Relaxed crystal structures

Bi(OH)F2 (P212121), relaxed in r2SCAN+rVV10:
{"group": "P2_12_12_1", "cell": {"a": 6.2, "b": 7.078, "c": 5.373}, "sites": [["Bi", "4a", 0.3654, 0.243, 0.2777], ["O", "4a", 0.1976, 0.0596, 0.6213], ["H", "4a", 0.3048, 0.1049, 0.7406], ["F", "4a", 0.5198, 0.2294, 0.8926], ["F", "4a", 0.1575, 0.4371, 0.5943]]}

K3BiF6 (P21/c), relaxed in r2SCAN+rVV10:
{"group": "P2_1/n", "cell": {"a": 6.324, "b": 6.643, "c": 8.947, "beta": 92.33}, "sites": [["Bi", "2a", 0, 0, 0], ["K", "2d", 0, 0, 0.5], ["K", "4e", 0.5234, 0.9393, 0.2415], ["F", "4e", 0.1331, 0.071, 0.2327], ["F", "4e", 0.7108, 0.1805, 0.0544], ["F", "4e", 0.1755, 0.2743, 0.9178]]}

K2TlBiF6 (P21), relaxed in r2SCAN+rVV10:
{"group": "P2_1", "cell": {"a": 6.357, "b": 6.517, "c": 9.158, "beta": 89.96}, "sites": [["Bi", "2a", 0.7632, 0, 0.7512], ["K", "2a", 0.7387, 0.0019, 0.2416], ["K", "2a", 0.2699, 0.9447, -0.0044], ["Tl", "2a", 0.2342, 0.0571, 0.4988], ["F", "2a", 0.8643, 0.0541, 0.9743], ["F", "2a", 0.6127, 0.9873, 0.5111], ["F", "2a", 0.4948, 0.1861, 0.8155], ["F", "2a", 0.1075, 0.8659, 0.7269], ["F", "2a", 0.9012, 0.3136, 0.7149], ["F", "2a", 0.5757, 0.7374, 0.8415]]}

Bi(OH)F2 (P21/m), relaxed in r2SCAN+rVV10:
{"group": "P2_1/m", "cell": {"a": 6.132, "b": 3.728, "c": 6.173, "beta": 121.84}, "sites": [["Bi", "2e", 0.3409, 0.25, 0.6618], ["O", "2e", 0.3885, 0.25, 0.3033], ["H", "2e", 0.2247, 0.25, 0.1433], ["F", "2e", 0.6963, 0.25, 0.0837], ["F", "2e", 0.9095, 0.25, 0.605]]}

Bi(OH)F2 (P1), relaxed in r2SCAN+rVV10:
{"group": "P1", "cell": {"a": 6.131, "b": 7.466, "c": 6.109, "alpha": 89.56, "beta": 119.84, "gamma": 89.81}, "sites": [["Bi", "1a", 0.337, 0.125, 0.662], ["Bi", "1a", 0.6667, 0.3727, 0.3524], ["Bi", "1a", 0.3478, 0.6256, 0.6914], ["Bi", "1a", 0.6846, 0.8723, 0.3376], ["O", "1a", 0.3878, 0.1385, 0.3103], ["O", "1a", 0.6172, 0.3716, 0.7076], ["O", "1a", 0.703, 0.6338, 0.0926], ["O", "1a", 0.0889, 0.8819, 0.3958], ["H", "1a", 0.2321, 0.1606, 0.1545], ["H", "1a", 0.7764, 0.3547, 0.8611], ["H", "1a", 0.8577, 0.6313, 0.0866], ["H", "1a", 0.0892, 0.8881, 0.2377], ["F", "1a", 0.6989, 0.1229, 0.0969], ["F", "1a", 0.913, 0.1264, 0.6129], ["F", "1a", 0.3116, 0.3852, 0.9314], ["F", "1a", 0.0979, 0.3742, 0.4126], ["F", "1a", 0.4098, 0.6207, 0.3257], ["F", "1a", 0.9196, 0.6318, 0.6172], ["F", "1a", 0.6018, 0.8809, 0.6986], ["F", "1a", 0.3141, 0.8683, 0.9257]]}
